Relaxed point defects in BSe3W (R3m)

Each is one defect in a periodic cell, named by the atoms that it adds and removes. Nearby atoms may have rearranged, and its site needn't be the most stable one. Unless it was free, the lattice is the bulk crystal's, which may come from another functional.

B in place of one W atom (B19Se54W17, charge -1), loosely relaxed in r2SCAN+rVV10:
90
Lattice="-4.9139 -8.5112 0 4.9139 -8.5112 0 1.638 0.9457 20.2866" pbc="T T T"
B 1.644 -14.176 0.865
B 0.008 -11.337 0.864
B 3.281 -11.336 0.864
B -1.633 -8.505 0.87
B 1.643 -8.503 0.882
B 4.919 -8.504 0.87
B 0.003 -5.665 0.873
B 3.284 -5.664 0.873
B 1.644 -2.83 0.86
Se 0.011 -13.222 1.797
Se -1.634 -10.396 1.794
Se 1.644 -10.395 1.804
Se -3.271 -7.553 1.797
Se -0.001 -7.553 1.807
Se 3.286 -7.553 1.806
Se -1.64 -4.71 1.797
Se 1.642 -4.717 1.797
Se 0.008 -1.882 1.793
Se 0.077 -14.983 5.11
Se -1.623 -12.312 5.127
Se -3.276 -9.424 5.076
Se -0.124 -9.411 5.09
Se 3.401 -9.416 5.092
Se 1.638 -6.683 5.085
Se -1.716 -6.475 5.114
Se -0.006 -3.806 5.123
Se 1.642 -11.592 5.843
W -0.12 -7.579 6.7
W 3.4 -7.574 6.696
W -1.728 -10.457 6.777
W -3.28 -7.53 6.782
W 1.644 -4.791 6.773
W 0.094 -1.955 6.775
W -0.053 -13.213 6.892
W -1.575 -4.699 6.894
B 1.641 -10.635 7.698
Se 3.264 -9.548 8.343
Se 1.639 -6.76 8.341
Se 0.017 -9.548 8.351
Se -0.009 -15.161 8.494
Se -1.706 -12.325 8.495
Se -3.277 -9.441 8.473
Se -1.629 -6.653 8.492
Se 0.08 -3.817 8.497
Se 1.643 -12.371 8.726
Se -1.639 -10.422 11.745
Se 1.637 -10.413 11.746
Se 0 -7.586 11.743
Se 3.273 -7.583 11.742
Se 1.636 -4.753 11.744
Se -0.004 -1.908 11.744
Se -0.007 -13.257 11.753
Se -3.278 -7.58 11.751
Se -1.633 -4.745 11.75
W 1.635 -12.3 13.416
W -0.003 -9.467 13.419
W 3.275 -9.465 13.419
W -1.637 -6.629 13.419
W 1.636 -6.633 13.418
W 4.909 -6.63 13.42
W 0 -3.792 13.418
W 3.27 -3.793 13.42
W 1.636 -0.957 13.416
Se -0.003 -13.256 15.089
Se -1.641 -10.42 15.09
Se 1.637 -10.419 15.09
Se -3.277 -7.583 15.084
Se -0.002 -7.584 15.09
Se 3.274 -7.584 15.091
Se -1.641 -4.743 15.088
Se 1.635 -4.748 15.088
Se -0.001 -1.909 15.088
Se 1.642 -12.283 18.512
Se 0.007 -9.447 18.51
Se 3.281 -9.442 18.514
Se -1.633 -6.61 18.514
Se 1.643 -6.609 18.519
Se 4.917 -6.609 18.52
Se 0.005 -3.772 18.512
Se 3.28 -3.776 18.514
Se 1.642 -0.934 18.509
B -1.633 -10.397 19.44
B 1.645 -10.393 19.444
B -3.271 -7.558 19.448
B 0.005 -7.559 19.448
B -1.633 -4.72 19.444
B 0.005 -1.882 19.443
B 0.007 -13.231 19.451
B 3.281 -7.557 19.457
B 1.641 -4.72 19.45

B in place of one W atom (B19Se54W17, charge -3), loosely relaxed in r2SCAN+rVV10:
90
Lattice="-4.9139 -8.5112 0 4.9139 -8.5112 0 1.638 0.9457 20.2866" pbc="T T T"
B 1.645 -14.17 0.938
B 0.009 -11.325 0.938
B 3.284 -11.328 0.938
B -1.629 -8.501 0.949
B 0.007 -5.658 0.944
B 3.286 -5.657 0.945
B 1.645 -2.829 0.927
B 1.646 -8.497 0.959
B 4.92 -8.5 0.951
Se 0.013 -13.214 1.871
Se -1.635 -10.391 1.874
Se 1.646 -10.389 1.883
Se -3.27 -7.546 1.874
Se 0.004 -7.546 1.887
Se 3.286 -7.544 1.889
Se -1.638 -4.705 1.871
Se 1.644 -4.708 1.869
Se 0.011 -1.879 1.876
Se -0.103 -9.407 5.036
Se 3.373 -9.406 5.033
Se 0.053 -15.028 5.078
Se -1.614 -12.307 5.13
Se -3.282 -9.396 5.063
Se 1.635 -6.635 5.086
Se -1.704 -6.515 5.086
Se -0.021 -3.801 5.126
Se 1.637 -11.749 5.76
W -1.722 -10.403 6.723
W -0.068 -7.535 6.705
W 3.342 -7.53 6.706
W 0.081 -1.905 6.725
W -3.284 -7.545 6.776
W 1.638 -4.751 6.771
W -0.053 -13.295 6.894
W -1.584 -4.777 6.894
B 1.637 -10.707 7.594
Se 0.064 -9.553 8.267
Se 3.207 -9.556 8.259
Se -3.28 -9.447 8.447
Se 1.636 -6.684 8.385
Se -0.027 -15.195 8.514
Se -1.688 -12.273 8.457
Se -1.62 -6.686 8.504
Se 0.054 -3.768 8.462
Se 1.636 -12.406 8.684
Se -0.006 -13.261 11.67
Se -1.638 -10.419 11.669
Se 1.636 -10.422 11.671
Se -3.276 -7.581 11.671
Se 0.001 -7.59 11.663
Se 3.273 -7.591 11.661
Se -1.633 -4.752 11.67
Se 1.64 -4.753 11.655
Se 0 -1.915 11.662
W 1.637 -12.311 13.346
W -0.002 -9.469 13.35
W 3.28 -9.473 13.347
W -1.631 -6.637 13.347
W 1.637 -6.639 13.343
W 4.906 -6.635 13.346
W 0.003 -3.799 13.344
W 3.272 -3.797 13.345
W 1.632 -0.958 13.346
Se -0.003 -13.26 15.02
Se -1.642 -10.424 15.021
Se 1.638 -10.427 15.022
Se -3.276 -7.583 15.02
Se 0.003 -7.588 15.025
Se 3.273 -7.589 15.024
Se 1.638 -4.753 15.019
Se -1.639 -4.748 15.019
Se 0 -1.917 15.021
Se 1.645 -12.275 18.581
Se 0.008 -9.437 18.58
Se 3.284 -9.434 18.583
Se -1.632 -6.604 18.587
Se 1.647 -6.604 18.592
Se 4.92 -6.603 18.593
Se 0.008 -3.766 18.579
Se 3.282 -3.77 18.579
Se 1.643 -0.926 18.578
B 0.01 -13.222 19.525
B -1.631 -10.393 19.513
B 1.646 -10.382 19.519
B -3.27 -7.553 19.529
B 0.009 -7.554 19.529
B 3.283 -7.552 19.536
B -1.631 -4.714 19.518
B 1.644 -4.712 19.524
B 0.008 -1.875 19.518

B in place of one W atom (B19Se54W17, charge -2, atomic moments summing to 0.8 μB), loosely relaxed in r2SCAN+rVV10:
90
Lattice="-4.9139 -8.5112 0 4.9139 -8.5112 0 1.638 0.9457 20.2866" pbc="T T T"
B 1.644 -14.169 0.918
B 0.009 -11.326 0.919
B 3.281 -11.328 0.919
B -1.631 -8.498 0.928
B 1.645 -8.497 0.939
B 4.919 -8.499 0.928
B 0.006 -5.657 0.926
B 3.285 -5.656 0.926
B 1.645 -2.824 0.911
Se -1.639 -4.704 1.85
Se 0.012 -13.213 1.851
Se -1.636 -10.389 1.853
Se 1.645 -10.388 1.863
Se -3.271 -7.545 1.852
Se 0.003 -7.545 1.865
Se 3.286 -7.543 1.866
Se 1.644 -4.708 1.851
Se 0.009 -1.879 1.852
Se 0.068 -15.009 5.09
Se -1.615 -12.311 5.13
Se -3.28 -9.406 5.076
Se -0.112 -9.401 5.053
Se 3.383 -9.405 5.056
Se 1.637 -6.663 5.094
Se -1.715 -6.495 5.101
Se -0.019 -3.805 5.129
Se 1.638 -11.692 5.781
W -1.724 -10.427 6.744
W -0.105 -7.554 6.705
W 3.381 -7.551 6.705
W 0.086 -1.926 6.746
W -3.284 -7.533 6.785
W 1.64 -4.767 6.77
W -0.049 -13.262 6.895
W -1.584 -4.744 6.899
B 1.637 -10.679 7.625
Se 0.046 -9.554 8.298
Se 3.23 -9.558 8.294
Se 1.637 -6.72 8.359
Se -0.018 -15.178 8.515
Se -1.696 -12.295 8.469
Se -3.28 -9.446 8.454
Se -1.627 -6.671 8.507
Se 0.067 -3.79 8.474
Se 1.639 -12.386 8.7
Se -0.005 -13.263 11.689
Se -1.637 -10.423 11.684
Se 1.637 -10.424 11.687
Se -3.274 -7.587 11.687
Se 0.001 -7.595 11.682
Se 3.273 -7.592 11.681
Se -1.633 -4.755 11.69
Se 1.638 -4.758 11.678
Se -0.003 -1.915 11.68
W 1.637 -12.31 13.36
W -0.001 -9.475 13.363
W 3.276 -9.474 13.362
W -1.636 -6.64 13.363
W 1.637 -6.639 13.36
W 4.912 -6.639 13.361
W 0.002 -3.801 13.36
W 3.271 -3.799 13.36
W 1.635 -0.962 13.361
Se -0.004 -13.263 15.032
Se -1.64 -10.426 15.034
Se 1.638 -10.428 15.035
Se -3.275 -7.589 15.034
Se 0.002 -7.593 15.035
Se 3.275 -7.591 15.035
Se -1.638 -4.752 15.032
Se 1.637 -4.755 15.033
Se -0.001 -1.917 15.033
Se 1.644 -12.274 18.563
Se 0.007 -9.437 18.563
Se 3.283 -9.434 18.566
Se -1.632 -6.603 18.567
Se 1.646 -6.603 18.573
Se 4.918 -6.602 18.573
Se 0.007 -3.765 18.562
Se 3.283 -3.768 18.563
Se 1.643 -0.927 18.562
B 0.009 -13.222 19.505
B -1.632 -10.39 19.494
B 1.645 -10.383 19.5
B -3.271 -7.552 19.506
B 0.007 -7.551 19.507
B 3.283 -7.55 19.516
B -1.632 -4.713 19.498
B 1.643 -4.712 19.504
B 0.006 -1.875 19.498

Se in place of one W atom (B18Se55W17, charge -2), loosely relaxed in r2SCAN+rVV10:
90
Lattice="-4.9139 -8.5112 0 4.9139 -8.5112 0 1.638 0.9457 20.2866" pbc="T T T"
B 1.64 -14.183 0.886
B 0.005 -11.352 0.879
B 3.276 -11.35 0.879
B -1.635 -8.514 0.876
B 1.641 -8.515 0.871
B 4.917 -8.514 0.875
B 0.001 -5.676 0.872
B 3.28 -5.677 0.873
B 1.64 -2.843 0.873
Se -0.001 -13.238 1.82
Se -1.637 -10.405 1.806
Se 1.64 -10.4 1.813
Se -3.273 -7.565 1.809
Se 0.004 -7.564 1.803
Se 3.277 -7.565 1.803
Se -1.633 -4.727 1.818
Se 1.64 -4.73 1.806
Se 0.004 -1.893 1.805
Se 0.025 -15.107 5.121
Se 1.646 -12.346 5.14
Se -3.279 -9.417 5.12
Se -0.15 -9.439 5.091
Se 3.419 -9.443 5.105
Se -1.655 -6.595 5.14
Se -1.622 -12.299 5.19
Se 1.643 -6.648 5.174
Se 0.009 -3.796 5.187
W 0.006 -13.294 6.837
W -1.737 -10.386 6.837
Se 1.628 -9.688 6.836
W -0.086 -7.556 6.836
W -3.281 -7.545 6.834
W 3.381 -7.539 6.835
W -1.622 -4.77 6.837
W 1.651 -4.755 6.834
W 0.104 -1.89 6.835
Se 0.024 -15.11 8.549
Se -1.623 -12.3 8.481
Se 1.648 -12.348 8.54
Se -3.279 -9.418 8.549
Se -1.655 -6.597 8.532
Se 1.644 -6.645 8.498
Se 0.012 -3.799 8.483
Se -0.147 -9.438 8.577
Se 3.419 -9.443 8.565
Se 0.005 -13.238 11.737
Se 1.637 -10.402 11.741
Se -3.278 -7.566 11.749
Se 0.001 -7.562 11.747
Se 3.274 -7.565 11.747
Se -1.638 -4.725 11.736
Se 1.64 -4.729 11.738
Se -1.64 -10.409 11.752
Se -0.002 -1.897 11.75
W 1.638 -12.286 13.416
W 0 -9.449 13.419
W 3.273 -9.449 13.419
W -1.642 -6.61 13.418
W 1.638 -6.61 13.421
W 4.915 -6.612 13.418
W -0.001 -3.783 13.422
W 3.278 -3.784 13.424
W 1.636 -0.939 13.422
Se 0.004 -13.242 15.093
Se -1.637 -10.404 15.091
Se 1.637 -10.402 15.092
Se -3.277 -7.565 15.089
Se -0.002 -7.566 15.091
Se 3.276 -7.567 15.092
Se -1.641 -4.728 15.092
Se 1.636 -4.728 15.094
Se -0.003 -1.893 15.091
Se 1.64 -12.292 18.522
Se 0.003 -9.459 18.521
Se 3.278 -9.457 18.518
Se -1.635 -6.617 18.524
Se 1.639 -6.62 18.517
Se 4.918 -6.62 18.516
Se -0.001 -3.782 18.521
Se 3.278 -3.784 18.516
Se 1.639 -0.946 18.519
B 0.002 -13.243 19.454
B -1.636 -10.407 19.452
B 1.642 -10.405 19.458
B -3.273 -7.569 19.455
B 0.003 -7.569 19.455
B 3.279 -7.568 19.452
B -1.636 -4.728 19.463
B 1.64 -4.731 19.453
B 0 -1.892 19.457

Se in place of one W atom (B18Se55W17, charge -1, atomic moments summing to 0.8 μB), loosely relaxed in r2SCAN+rVV10:
90
Lattice="-4.9139 -8.5112 0 4.9139 -8.5112 0 1.638 0.9457 20.2866" pbc="T T T"
B 1.64 -14.184 0.88
B 0.005 -11.352 0.876
B 3.277 -11.352 0.875
B -1.635 -8.514 0.873
B 1.641 -8.515 0.868
B 4.917 -8.514 0.872
B 0.001 -5.676 0.87
B 3.28 -5.676 0.87
B 1.641 -2.843 0.87
Se -0.001 -13.238 1.812
Se -1.637 -10.405 1.801
Se 1.641 -10.401 1.806
Se -3.273 -7.565 1.803
Se 0.004 -7.564 1.799
Se 3.277 -7.565 1.799
Se -1.633 -4.728 1.811
Se 1.64 -4.73 1.802
Se 0.003 -1.893 1.8
Se 0.014 -15.119 5.137
Se -3.276 -9.418 5.112
Se -0.147 -9.432 5.095
Se 3.423 -9.435 5.101
Se -1.62 -12.297 5.186
Se 1.644 -12.345 5.176
Se -1.647 -6.608 5.151
Se 1.641 -6.637 5.171
Se 0.001 -3.791 5.185
W 0.012 -13.291 6.84
W -1.738 -10.386 6.837
Se 1.635 -9.693 6.836
W -3.279 -7.56 6.837
W -0.062 -7.555 6.839
W 3.351 -7.545 6.838
W -1.637 -4.768 6.839
W 1.648 -4.743 6.837
W 0.108 -1.882 6.837
Se 0.016 -15.124 8.539
Se -1.622 -12.299 8.49
Se 1.644 -12.349 8.514
Se -1.648 -6.609 8.526
Se 1.641 -6.637 8.504
Se 0.002 -3.794 8.49
Se -3.276 -9.42 8.56
Se -0.147 -9.436 8.578
Se 3.422 -9.438 8.574
Se 0 -13.238 11.746
Se 1.638 -10.402 11.743
Se 0.002 -7.563 11.749
Se -1.636 -4.727 11.744
Se 1.641 -4.729 11.746
Se -1.638 -10.406 11.753
Se -3.277 -7.565 11.754
Se 3.274 -7.566 11.751
Se -0.001 -1.893 11.752
W 1.638 -12.286 13.418
W 3.274 -9.45 13.422
W 0 -9.45 13.421
W -1.636 -6.61 13.422
W 1.638 -6.613 13.423
W 4.911 -6.61 13.422
W 0 -3.778 13.422
W 3.276 -3.778 13.425
W 1.638 -0.941 13.423
Se 0.003 -13.24 15.094
Se -1.637 -10.403 15.094
Se 1.638 -10.404 15.094
Se -3.275 -7.565 15.087
Se 0 -7.567 15.094
Se 3.275 -7.567 15.094
Se -1.639 -4.727 15.093
Se 1.637 -4.73 15.094
Se -0.001 -1.892 15.092
Se 1.64 -12.293 18.52
Se 0.003 -9.458 18.519
Se 3.278 -9.458 18.517
Se -1.635 -6.617 18.521
Se 1.639 -6.62 18.515
Se 4.917 -6.62 18.515
Se 0 -3.783 18.519
Se 3.278 -3.784 18.514
Se 1.639 -0.946 18.518
B 0.002 -13.243 19.45
B -1.636 -10.407 19.449
B 3.278 -7.568 19.448
B 1.64 -4.731 19.449
B 1.642 -10.405 19.454
B -3.273 -7.568 19.45
B 0.003 -7.569 19.451
B -1.636 -4.729 19.457
B 0.001 -1.895 19.452

Se in place of one W atom (B18Se55W17, charge +1, atomic moments summing to 0.9 μB), loosely relaxed in r2SCAN+rVV10:
90
Lattice="-4.9139 -8.5112 0 4.9139 -8.5112 0 1.638 0.9457 20.2866" pbc="T T T"
B 1.638 -14.186 0.864
B 0 -11.35 0.865
B 3.276 -11.349 0.864
B -1.636 -8.513 0.864
B 1.639 -8.512 0.86
B 4.914 -8.512 0.862
B 0 -5.676 0.864
B 3.275 -5.676 0.863
B 1.638 -2.839 0.865
Se -0.001 -13.239 1.789
Se -1.638 -10.402 1.79
Se 1.638 -10.4 1.789
Se -3.275 -7.563 1.788
Se 0.001 -7.564 1.789
Se 3.276 -7.565 1.788
Se -1.638 -4.727 1.789
Se 1.637 -4.728 1.79
Se 0 -1.888 1.789
Se -0.001 -15.128 5.165
Se -1.64 -12.292 5.167
Se 1.638 -12.289 5.167
Se -3.277 -9.453 5.166
Se 0 -9.454 5.167
Se 3.275 -9.45 5.168
Se -1.638 -6.616 5.168
Se 1.637 -6.616 5.165
Se -0.003 -3.778 5.166
W 0.001 -13.246 6.834
W -1.638 -10.406 6.834
W 1.639 -10.406 6.835
W -3.277 -7.57 6.835
W 0.002 -7.569 6.836
W 3.276 -7.567 6.837
W -1.638 -4.731 6.836
W 1.636 -4.735 6.835
W -0.001 -1.896 6.834
Se -0.001 -15.126 8.504
Se -1.639 -12.292 8.497
Se 1.637 -12.289 8.502
Se -3.277 -9.453 8.5
Se 0 -9.453 8.5
Se 3.276 -9.451 8.506
Se -1.638 -6.617 8.504
Se 1.638 -6.616 8.507
Se -0.002 -3.777 8.502
Se -0.008 -13.236 11.746
Se -1.633 -10.451 11.704
Se 1.485 -10.419 11.729
Se 1.64 -4.708 11.744
Se 0.16 -1.895 11.729
Se -3.304 -7.568 11.807
Se 0.007 -7.567 11.792
Se 3.258 -7.482 11.762
Se -1.638 -4.717 11.766
W 1.591 -12.324 13.446
W -0.133 -9.479 13.447
W -1.645 -6.608 13.443
W 1.655 -6.545 13.42
W 4.883 -6.542 13.45
W 0.043 -3.799 13.446
W 3.28 -3.775 13.446
W 1.774 -0.974 13.449
Se 3.279 -10.159 13.462
Se -0.004 -13.231 15.147
Se -3.299 -7.566 15.089
Se 0.02 -7.561 15.082
Se 3.276 -7.507 15.078
Se -1.635 -4.722 15.123
Se 1.644 -4.731 15.135
Se -1.633 -10.453 15.195
Se 1.478 -10.42 15.171
Se 0.168 -1.911 15.179
Se 1.637 -12.292 18.512
Se 0 -9.456 18.514
Se 3.275 -9.456 18.506
Se -1.637 -6.618 18.51
Se 1.638 -6.619 18.506
Se 4.912 -6.618 18.504
Se 0 -3.781 18.512
Se 3.275 -3.782 18.513
Se 1.638 -0.943 18.513
B 0 -13.243 19.436
B -1.638 -10.404 19.438
B 1.641 -10.403 19.438
B -3.276 -7.563 19.434
B 0.002 -7.565 19.437
B 3.276 -7.567 19.434
B -1.638 -4.73 19.437
B 1.638 -4.732 19.437
B -0.002 -1.892 19.438

Se in place of one B atom (B17Se55W18, charge +1), relaxed in r2SCAN+rVV10:
90
Lattice="-4.9139 -8.5112 0 4.9139 -8.5112 0 1.638 0.9457 20.2866" pbc="T T T"
B 1.609 -14.158 0.79
B 4.908 -8.503 0.846
B -0.014 -5.66 0.828
B 3.279 -5.659 0.804
B 3.262 -11.336 0.859
B -1.648 -8.488 0.903
B 1.643 -8.483 0.892
B 1.63 -2.834 0.889
B -0.049 -11.237 1.265
Se -1.663 -4.72 1.748
Se -0.016 -13.242 1.831
Se -3.304 -7.518 1.774
Se -0.004 -7.533 1.802
Se 3.29 -7.526 1.781
Se 1.634 -4.732 1.764
Se -0.016 -1.878 1.797
Se -1.74 -10.327 1.949
Se 1.693 -10.338 1.913
Se -0.003 -15.126 5.173
Se -1.643 -12.291 5.171
Se 1.636 -12.29 5.17
Se -0.002 -9.452 5.171
Se -3.285 -9.448 5.175
Se 3.277 -9.447 5.175
Se -1.641 -6.617 5.169
Se 1.635 -6.615 5.17
Se -0.004 -3.778 5.168
W -0.002 -13.242 6.84
W -1.642 -10.405 6.838
W 1.637 -10.406 6.84
W -3.278 -7.567 6.842
W -0.002 -7.568 6.84
W 3.273 -7.566 6.843
W -1.64 -4.733 6.838
W 1.634 -4.733 6.839
W -0.003 -1.896 6.842
Se -0.003 -15.125 8.512
Se -1.642 -12.289 8.507
Se 1.636 -12.29 8.51
Se -3.278 -9.454 8.512
Se -0.004 -9.455 8.509
Se 3.272 -9.452 8.512
Se -1.639 -6.614 8.51
Se 1.633 -6.615 8.511
Se -0.005 -3.781 8.51
Se 0.002 -13.246 11.768
Se -1.636 -10.407 11.767
Se 1.642 -10.412 11.771
Se -3.276 -7.573 11.765
Se 0.002 -7.576 11.768
Se 3.277 -7.574 11.767
Se -1.637 -4.738 11.767
Se 1.639 -4.737 11.763
Se 0 -1.896 11.767
W 1.64 -12.295 13.441
W 0.004 -9.458 13.439
W 3.277 -9.457 13.44
W -1.638 -6.623 13.437
W 1.638 -6.618 13.435
W 4.916 -6.621 13.436
W 0.004 -3.782 13.433
W 3.271 -3.782 13.433
W 1.639 -0.942 13.437
Se -0.009 -13.248 15.095
Se -1.636 -10.409 15.106
Se 1.642 -10.412 15.114
Se -3.276 -7.572 15.109
Se 0.002 -7.573 15.104
Se 3.276 -7.57 15.102
Se -1.627 -4.739 15.099
Se 1.639 -4.736 15.105
Se 0.004 -1.899 15.105
Se 1.594 -12.824 18.154
Se 3.521 -9.241 18.396
Se -0.094 -9.392 18.491
Se -1.599 -6.678 18.496
Se 4.892 -6.654 18.482
Se 1.637 -6.63 18.514
Se -0.037 -3.765 18.463
Se 3.283 -3.787 18.482
Se 1.675 -0.956 18.51
B 0.024 -13.281 19.371
B -3.271 -7.576 19.423
B -1.682 -4.774 19.354
B 1.62 -4.72 19.405
B 0.014 -1.875 19.432
B -1.634 -10.423 19.466
B 0.008 -7.575 19.481
B 3.291 -7.556 19.469
Se 1.727 -10.489 19.563

Se in place of one B atom (B17Se55W18, charge -1), loosely relaxed in r2SCAN+rVV10:
90
Lattice="-4.9139 -8.5112 0 4.9139 -8.5112 0 1.638 0.9457 20.2866" pbc="T T T"
B 1.604 -14.15 0.753
B -1.573 -14.132 0.767
B 3.218 -11.326 0.797
B 1.629 -8.526 0.836
B 4.898 -8.511 0.821
B 0.012 -5.651 0.803
B -1.639 -8.488 0.913
B 1.636 -2.812 0.876
B -0.092 -11.245 1.385
Se -3.31 -7.515 1.746
Se 3.274 -7.547 1.737
Se -1.657 -4.713 1.696
Se 1.668 -4.721 1.725
Se 0.015 -7.529 1.775
Se -0.045 -1.885 1.763
Se 0.017 -13.293 1.926
Se 1.701 -10.323 1.93
Se -1.788 -10.295 2.019
Se -0.005 -15.124 5.186
Se -1.64 -12.284 5.183
Se 1.637 -12.283 5.182
Se -3.29 -9.442 5.192
Se -0.002 -9.443 5.184
Se 3.278 -9.441 5.19
Se -1.644 -6.608 5.18
Se 1.637 -6.609 5.182
Se -0.005 -3.772 5.18
W -0.001 -13.238 6.853
W -1.643 -10.397 6.851
W 1.638 -10.4 6.852
W -3.279 -7.561 6.857
W -0.002 -7.559 6.851
W 3.272 -7.564 6.858
W -1.639 -4.727 6.852
W 1.635 -4.723 6.851
W -0.004 -1.89 6.858
Se -0.004 -15.119 8.527
Se -1.64 -12.281 8.52
Se 1.637 -12.284 8.521
Se -3.28 -9.447 8.525
Se -0.001 -9.447 8.518
Se 3.272 -9.447 8.528
Se -1.64 -6.609 8.524
Se 1.635 -6.607 8.524
Se -0.003 -3.775 8.524
Se 0.005 -13.241 11.768
Se -1.635 -10.4 11.771
Se 1.644 -10.406 11.774
Se -3.276 -7.566 11.77
Se 0.002 -7.568 11.766
Se 3.279 -7.568 11.77
Se -1.636 -4.732 11.764
Se 1.646 -4.731 11.756
Se 0.002 -1.887 11.769
W 1.642 -12.289 13.441
W 0.005 -9.449 13.439
W 3.279 -9.447 13.442
W -1.636 -6.614 13.436
W 1.639 -6.613 13.431
W 4.915 -6.614 13.439
W 0.012 -3.776 13.424
W 3.273 -3.775 13.432
W 1.641 -0.935 13.44
Se -0.008 -13.24 15.096
Se -1.633 -10.403 15.106
Se 1.643 -10.405 15.112
Se -3.273 -7.563 15.114
Se 0.006 -7.567 15.105
Se 3.275 -7.562 15.106
Se -1.618 -4.729 15.09
Se 1.641 -4.73 15.104
Se 0.007 -1.896 15.103
Se 1.676 -12.84 18.013
Se 3.498 -9.316 18.242
Se -0.023 -9.396 18.546
Se -1.57 -6.704 18.513
Se 4.853 -6.658 18.515
Se 1.645 -6.635 18.528
Se -0.006 -3.777 18.462
Se 3.324 -3.755 18.497
Se 1.663 -0.967 18.511
B 0.096 -13.258 19.329
B -1.675 -4.773 19.301
B 4.858 -10.365 19.36
B -3.287 -7.587 19.394
B 3.296 -7.638 19.41
B 1.654 -4.717 19.383
B -1.63 -10.367 19.452
B 0.027 -7.589 19.498
Se 1.433 -10.753 19.809

Se in place of one B atom (B17Se55W18, charge -3), loosely relaxed in r2SCAN+rVV10:
90
Lattice="-4.9139 -8.5112 0 4.9139 -8.5112 0 1.638 0.9457 20.2866" pbc="T T T"
B 1.583 -14.142 0.798
B 3.224 -11.325 0.822
B -1.635 -8.551 0.818
B 1.636 -8.545 0.826
B 4.913 -8.515 0.808
B -0.002 -5.664 0.79
B 3.327 -5.635 0.798
B 1.691 -2.812 0.812
B 0.007 -11.325 1.411
Se -3.277 -7.563 1.725
Se -0.003 -7.56 1.72
Se 3.276 -7.559 1.728
Se -1.656 -4.72 1.712
Se 1.653 -4.718 1.706
Se 0.003 -1.892 1.733
Se -0.003 -13.341 1.984
Se -1.745 -10.326 1.983
Se 1.748 -10.322 1.991
Se -0.008 -15.12 5.142
Se -1.642 -12.294 5.176
Se 1.651 -12.29 5.171
Se 0.005 -9.461 5.168
Se 3.288 -9.454 5.185
Se -3.278 -9.444 5.188
Se -1.644 -6.634 5.191
Se 1.655 -6.615 5.175
Se -0.005 -3.777 5.161
W 0.009 -13.268 6.846
W -1.625 -10.401 6.846
W 1.629 -10.405 6.848
W 0.024 -7.591 6.849
W -1.627 -4.732 6.848
W 1.619 -4.729 6.846
W 3.313 -7.554 6.856
W -3.339 -7.545 6.857
W 0.006 -1.907 6.857
Se -1.64 -12.295 8.513
Se 1.648 -12.292 8.52
Se -3.272 -9.453 8.524
Se 0.003 -9.465 8.527
Se 3.279 -9.466 8.532
Se -1.641 -6.633 8.512
Se 1.652 -6.615 8.523
Se -0.005 -3.784 8.531
Se -0.012 -15.117 8.568
Se 0 -13.231 11.784
Se -1.64 -10.394 11.785
Se 1.636 -10.402 11.788
Se -3.282 -7.567 11.787
Se -0.004 -7.567 11.791
Se 3.28 -7.568 11.776
Se -1.641 -4.725 11.771
Se 1.632 -4.729 11.771
Se -0.005 -1.885 11.781
W 1.649 -6.611 13.446
W -0.005 -3.781 13.443
W 3.257 -3.771 13.443
W 1.651 -12.29 13.458
W -0.005 -9.454 13.462
W 3.272 -9.442 13.459
W -1.652 -6.603 13.456
W 4.906 -6.62 13.454
W 1.633 -0.934 13.459
Se -0.015 -13.238 15.113
Se -1.647 -10.404 15.127
Se 1.634 -10.403 15.132
Se -3.287 -7.569 15.14
Se -0.002 -7.556 15.117
Se 3.277 -7.564 15.133
Se -1.631 -4.726 15.124
Se 1.631 -4.727 15.123
Se -0.004 -1.896 15.125
Se 1.63 -12.71 18.128
Se -0.254 -9.292 18.212
Se 3.502 -9.297 18.253
Se -1.596 -6.628 18.513
Se 1.638 -6.64 18.505
Se 4.874 -6.625 18.51
Se -0.043 -3.76 18.497
Se 3.311 -3.765 18.495
Se 1.636 -0.978 18.517
B 0.071 -13.238 19.363
B 3.2 -13.232 19.363
B -1.581 -10.353 19.379
B 4.859 -10.354 19.39
B -3.274 -7.577 19.377
B -0.021 -7.635 19.387
B 3.297 -7.625 19.397
B 1.636 -4.721 19.372
Se 1.679 -10.6 19.827
